Relaxed structures: Pnma K2SO4(100) on C2/m NiPS3(001)

1 cell of K2SO4(100) on 1 of NiPS3(001), with [010] along [100]; the film is strained by +2.2% and +1.2% in the plane and −0.8% along its normal. The learned potential PET-MAD placed the film on the substrate, for up to three pairs of terminations. DFT then relaxed up to 6 Å on each side of the interface, with the rest of the substrate held and the rest of the film rigid, and the same atoms of each slab alone.

The interface (20 K, 16 Ni, 40 O, 16 P and 58 S atoms), relaxed in r2SCAN+rVV10:
150
Lattice="5.8008 0 0 0 10.0412 0 0 0 56" pbc="T T F"
S 2.509 0.794 6.598
S 5.338 2.51 6.59
S 2.509 4.227 6.598
S 5.409 5.814 6.598
S 2.437 7.531 6.59
S 5.409 9.248 6.598
P 1.52 2.51 7.041
P 4.42 7.531 7.041
Ni 4.413 0.839 8.12
Ni 4.413 4.181 8.12
Ni 1.512 5.86 8.12
Ni 1.512 9.202 8.12
P 1.505 2.51 9.2
P 4.405 7.531 9.2
S 0.516 0.794 9.642
S 3.488 2.51 9.65
S 0.516 4.227 9.642
S 3.416 5.814 9.642
S 0.587 7.531 9.65
S 3.416 9.248 9.642
S 4.422 0.794 12.928
S 1.45 2.51 12.92
S 4.422 4.227 12.928
S 1.521 5.814 12.928
S 4.35 7.531 12.92
S 1.521 9.248 12.928
P 3.433 2.51 13.37
P 0.532 7.531 13.37
Ni 0.525 0.839 14.45
Ni 0.525 4.181 14.45
Ni 3.425 5.86 14.45
Ni 3.425 9.202 14.45
P 3.418 2.51 15.529
P 0.517 7.531 15.529
S 2.429 0.794 15.972
S 5.401 2.51 15.979
S 2.429 4.227 15.972
S 5.329 5.814 15.972
S 2.5 7.531 15.979
S 5.329 9.248 15.972
S 3.363 2.51 19.249
S 0.462 7.531 19.249
S 0.534 0.794 19.257
S 0.534 4.227 19.257
S 3.434 5.814 19.257
S 3.434 9.248 19.257
P 5.345 2.51 19.7
P 2.445 7.531 19.7
Ni 2.438 0.839 20.779
Ni 2.438 4.181 20.779
Ni 5.338 5.86 20.779
Ni 5.338 9.202 20.779
P 5.331 2.51 21.859
P 2.43 7.531 21.859
S 4.342 0.794 22.301
S 1.513 2.51 22.309
S 4.342 4.227 22.301
S 1.441 5.814 22.301
S 4.413 7.531 22.309
S 1.441 9.248 22.301
S 2.443 0.796 25.584
S 5.272 2.518 25.587
S 2.448 4.237 25.599
S 5.354 5.811 25.601
S 2.377 7.518 25.585
S 5.343 9.242 25.586
P 1.458 2.517 26.039
P 4.359 7.524 26.061
Ni 4.348 0.838 27.096
Ni 4.355 4.192 27.12
Ni 1.451 5.867 27.131
Ni 1.442 9.185 27.09
P 1.442 2.522 28.207
P 4.359 7.524 28.233
S 0.465 0.782 28.619
S 3.433 2.517 28.642
S 3.333 9.253 28.594
S 0.45 4.234 28.663
S 3.355 5.808 28.663
S 0.544 7.538 28.665
K 4.369 0.625 31.26
O 4.435 7.933 31.352
K 4.464 4.713 32.312
O 1.801 3.998 32.427
O 2.391 1.634 32.5
O 0.061 2.312 32.46
S 4.456 7.827 32.827
S 1.423 2.671 32.958
O 3.244 7.134 33.321
O 5.657 7.09 33.284
O 4.491 9.204 33.417
K 1.541 9.27 33.613
O 1.408 2.693 34.44
K 4.355 1.582 34.671
K 1.549 5.54 34.713
O 4.381 4.399 34.97
K 4.411 7.687 36.005
O 0.28 0.057 36.191
O 2.705 0.059 36.188
O 1.497 8.008 36.185
S 4.394 4.389 36.448
S 1.493 9.408 36.699
O 4.398 2.983 36.955
O 3.188 5.087 36.965
O 5.598 5.094 36.955
K 1.496 2.679 37.157
O 1.495 9.422 38.172
K 4.394 0.576 38.318
K 1.492 6.59 38.49
O 4.402 7.783 38.638
K 4.394 4.486 39.647
O 0.285 2.085 39.845
O 2.697 2.075 39.846
O 1.5 4.186 39.858
S 4.397 7.801 40.112
S 1.494 2.781 40.355
O 3.185 7.106 40.617
O 5.597 7.092 40.624
O 4.403 9.206 40.611
K 1.493 9.509 40.824
O 1.493 2.76 41.829
K 4.396 1.572 41.976
K 1.498 5.598 42.153
O 4.386 4.403 42.298
K 4.396 7.703 43.309
O 0.287 0.066 43.51
O 2.699 0.073 43.511
O 1.498 8.005 43.513
S 4.393 4.386 43.772
S 1.495 9.409 44.02
O 4.395 2.988 44.285
O 3.183 5.08 44.288
O 5.606 5.081 44.279
K 1.496 2.681 44.479
O 1.493 9.416 45.499
K 4.397 0.563 45.742
K 1.491 6.608 45.826
O 4.383 7.65 46.077
K 4.392 4.373 46.858
O 0.284 2.156 47.145
O 2.698 2.15 47.134
O 1.496 4.251 47.124
S 4.385 7.712 47.559
S 1.495 2.847 47.652
O 4.411 9.117 48.02
O 3.157 7.036 48.073
O 5.588 6.99 48.07
K 1.493 9.72 48.097
O 1.502 2.887 49.128
K 1.492 5.56 49.401

The strained slab of Pnma K2SO4(100) alone (20 K, 40 O and 10 S atoms), relaxed in r2SCAN+rVV10:
70
Lattice="5.8008 0 0 0 10.0412 0 0 0 32" pbc="T T F"
K 4.375 0.588 6.858
O 4.433 7.948 7.109
O 2.406 1.679 8.117
O 0.055 2.297 8.139
K 4.453 4.759 8.127
O 1.754 4.027 8.2
S 1.413 2.66 8.647
S 4.451 7.887 8.581
O 3.24 7.205 9.102
O 5.65 7.163 9.071
O 4.484 9.284 9.126
K 1.537 9.347 9.381
O 1.412 2.589 10.129
K 4.356 1.594 10.393
K 1.541 5.566 10.463
O 4.383 4.398 10.73
K 4.411 7.706 11.752
O 2.704 0.065 11.948
O 1.5 8.011 11.943
O 0.278 0.057 11.95
S 4.395 4.388 12.209
S 1.493 9.41 12.457
O 4.399 2.983 12.713
O 3.189 5.086 12.723
O 5.599 5.094 12.713
K 1.497 2.678 12.915
O 1.496 9.422 13.93
K 4.395 0.575 14.076
K 1.494 6.59 14.247
O 4.403 7.782 14.396
K 4.395 4.486 15.404
O 0.286 2.085 15.603
O 2.699 2.074 15.604
O 1.501 4.186 15.616
S 4.398 7.801 15.87
S 1.495 2.781 16.113
O 3.186 7.106 16.375
O 5.598 7.092 16.382
O 4.404 9.205 16.369
K 1.494 9.508 16.582
O 1.494 2.76 17.586
K 4.397 1.572 17.734
K 1.499 5.598 17.911
O 4.388 4.402 18.056
K 4.397 7.702 19.066
O 0.288 0.066 19.268
O 2.7 0.073 19.269
O 1.5 8.005 19.271
S 4.394 4.386 19.53
S 1.496 9.408 19.778
O 4.396 2.988 20.043
O 3.184 5.079 20.046
O 5.608 5.08 20.037
K 1.497 2.681 20.237
O 1.494 9.415 21.256
K 4.398 0.563 21.5
K 1.492 6.608 21.584
O 4.385 7.649 21.835
K 4.393 4.373 22.616
O 2.699 2.15 22.892
O 0.285 2.156 22.902
O 1.497 4.251 22.882
S 4.386 7.712 23.317
S 1.496 2.846 23.41
O 3.158 7.036 23.831
O 5.589 6.99 23.828
O 4.412 9.116 23.777
K 1.494 9.72 23.855
O 1.504 2.887 24.886
K 1.493 5.559 25.159

The interface (20 K, 16 Ni, 40 O, 16 P and 58 S atoms), relaxed in r2SCAN+rVV10:
150
Lattice="5.8008 0 0 0 10.0412 0 0 0 56" pbc="T T F"
S 2.509 0.794 6.863
S 5.338 2.51 6.856
S 2.509 4.227 6.863
S 5.409 5.814 6.863
S 2.437 7.531 6.856
S 5.409 9.248 6.863
P 1.52 2.51 7.306
P 4.42 7.531 7.306
Ni 4.413 0.839 8.386
Ni 4.413 4.181 8.386
Ni 1.512 5.86 8.386
Ni 1.512 9.202 8.386
P 1.505 2.51 9.465
P 4.405 7.531 9.465
S 0.516 0.794 9.907
S 3.488 2.51 9.915
S 0.516 4.227 9.907
S 3.416 5.814 9.907
S 0.587 7.531 9.915
S 3.416 9.248 9.907
S 4.422 0.794 13.193
S 1.45 2.51 13.185
S 4.422 4.227 13.193
S 1.521 5.814 13.193
S 4.35 7.531 13.185
S 1.521 9.248 13.193
P 3.433 2.51 13.636
P 0.532 7.531 13.636
Ni 0.525 0.839 14.715
Ni 0.525 4.181 14.715
Ni 3.425 5.86 14.715
Ni 3.425 9.202 14.715
P 3.418 2.51 15.794
P 0.517 7.531 15.794
S 2.429 0.794 16.237
S 5.401 2.51 16.245
S 2.429 4.227 16.237
S 5.329 5.814 16.237
S 2.5 7.531 16.245
S 5.329 9.248 16.237
S 0.534 0.794 19.523
S 3.363 2.51 19.515
S 0.534 4.227 19.523
S 3.434 5.814 19.523
S 0.462 7.531 19.515
S 3.434 9.248 19.523
P 5.345 2.51 19.965
P 2.445 7.531 19.965
Ni 2.438 0.839 21.045
Ni 2.438 4.181 21.045
Ni 5.338 5.86 21.045
Ni 5.338 9.202 21.045
P 5.331 2.51 22.124
P 2.43 7.531 22.124
S 4.342 0.794 22.567
S 1.513 2.51 22.575
S 4.342 4.227 22.567
S 1.441 5.814 22.567
S 4.413 7.531 22.575
S 1.441 9.248 22.567
S 5.274 2.519 25.844
S 2.438 0.793 25.852
S 2.441 4.236 25.866
S 5.358 5.816 25.867
S 2.374 7.52 25.859
S 5.346 9.242 25.851
P 1.454 2.515 26.319
P 4.359 7.528 26.319
Ni 4.346 0.839 27.35
Ni 4.357 4.195 27.372
Ni 1.454 5.858 27.405
Ni 1.449 9.188 27.367
P 1.44 2.515 28.491
P 4.351 7.521 28.489
S 0.449 0.768 28.866
S 3.446 2.523 28.86
S 0.445 4.226 28.941
S 3.357 5.806 28.934
S 0.536 7.533 28.935
S 3.351 9.253 28.907
O 1.655 1.924 31.506
K 4.59 1.441 31.61
K 1.676 9.143 32.305
O 3.367 7.044 32.572
O 5.794 7.016 32.623
O 4.607 9.133 32.578
O 1.716 4.077 32.697
S 1.681 2.613 32.832
S 4.579 7.719 33.083
K 4.576 4.533 33.51
O 0.454 2.212 33.582
O 2.896 2.154 33.567
K 1.696 6.412 34.631
O 4.547 7.732 34.568
K 4.585 0.458 34.939
O 1.667 9.277 35.007
K 1.683 2.499 36.084
O 3.369 4.907 36.208
O 5.792 4.909 36.209
O 4.581 2.815 36.258
S 1.676 9.26 36.484
S 4.581 4.219 36.734
O 1.682 7.857 36.995
O 0.471 9.961 37.005
O 2.881 9.968 36.995
K 4.58 7.553 37.197
O 4.579 4.255 38.212
K 1.677 5.45 38.358
K 4.577 1.423 38.529
O 1.685 2.615 38.678
K 1.677 9.36 39.687
O 5.782 6.949 39.886
O 3.369 6.96 39.885
O 4.584 9.06 39.898
S 1.68 2.634 40.152
S 4.578 7.655 40.395
O 0.468 1.939 40.657
O 2.881 1.925 40.664
O 1.686 4.039 40.651
K 4.577 4.342 40.864
O 4.577 7.634 41.868
K 1.68 6.447 42.016
K 4.582 0.431 42.193
O 1.67 9.277 42.338
K 1.68 2.536 43.348
O 4.582 2.838 43.553
O 3.372 4.94 43.55
O 5.783 4.947 43.551
S 1.676 9.261 43.812
S 4.579 4.239 44.062
O 1.677 7.861 44.311
O 0.466 9.951 44.339
O 2.89 9.952 44.33
K 4.582 7.511 44.508
O 4.578 4.261 45.537
K 1.679 5.485 45.631
K 4.568 1.396 45.901
O 1.686 2.764 45.961
O 0.002 7.12 47.072
O 3.357 7.127 47.071
K 1.667 9.514 47.072
S 1.675 2.699 47.445
S 4.581 7.53 47.829
O 0.455 1.998 47.897
O 2.882 1.988 47.914
O 1.676 4.097 47.998
O 4.588 8.99 48.005
K 4.574 4.127 48.134
K 1.683 6.446 49.112
O 4.578 6.796 49.131

The strained slab of Pnma K2SO4(100) alone (20 K, 40 O and 10 S atoms), relaxed in r2SCAN+rVV10:
70
Lattice="5.8008 0 0 0 10.0412 0 0 0 30.72" pbc="T T F"
K 4.582 1.395 6.516
O 1.675 1.812 6.49
K 1.68 9.139 7.5
O 4.581 9.106 7.639
O 1.704 3.97 7.682
O 3.362 7.005 7.745
O 5.789 6.999 7.737
S 1.682 2.506 7.811
S 4.579 7.709 8.197
O 0.451 2.094 8.554
O 2.899 2.061 8.558
K 4.565 4.473 8.565
K 1.673 6.404 9.744
O 4.584 7.78 9.68
K 4.584 0.461 9.996
O 1.672 9.278 10.097
K 1.679 2.484 11.12
O 4.578 2.812 11.335
O 3.367 4.903 11.291
O 5.791 4.903 11.289
S 1.678 9.26 11.572
S 4.579 4.217 11.818
O 1.683 7.857 12.079
O 0.473 9.96 12.089
O 2.883 9.967 12.079
K 4.582 7.552 12.281
O 4.58 4.255 13.296
K 1.679 5.449 13.442
K 4.578 1.423 13.613
O 1.687 2.615 13.762
K 1.678 9.36 14.77
O 5.783 6.948 14.97
O 3.371 6.959 14.969
O 4.585 9.06 14.982
S 1.681 2.634 15.236
S 4.58 7.655 15.479
O 0.47 1.938 15.741
O 2.882 1.924 15.748
O 1.687 4.038 15.735
K 4.579 4.341 15.948
O 4.579 7.633 16.952
K 1.681 6.446 17.1
K 4.583 0.43 17.277
O 1.671 9.276 17.422
K 1.681 2.535 18.432
O 4.584 2.837 18.637
O 3.373 4.94 18.634
O 5.784 4.947 18.635
S 1.678 9.26 18.896
S 4.58 4.239 19.146
O 1.679 7.861 19.395
O 0.467 9.951 19.423
O 2.891 9.951 19.413
K 4.583 7.511 19.592
O 4.58 4.261 20.621
K 1.68 5.485 20.715
K 4.569 1.395 20.985
O 1.687 2.764 21.045
O 0.004 7.119 22.156
O 3.359 7.126 22.155
K 1.668 9.513 22.156
S 1.676 2.698 22.529
S 4.582 7.529 22.913
O 0.457 1.998 22.981
O 2.883 1.988 22.998
O 1.677 4.097 23.082
O 4.589 8.989 23.089
K 4.575 4.126 23.218
K 1.684 6.445 24.196
O 4.579 6.795 24.215
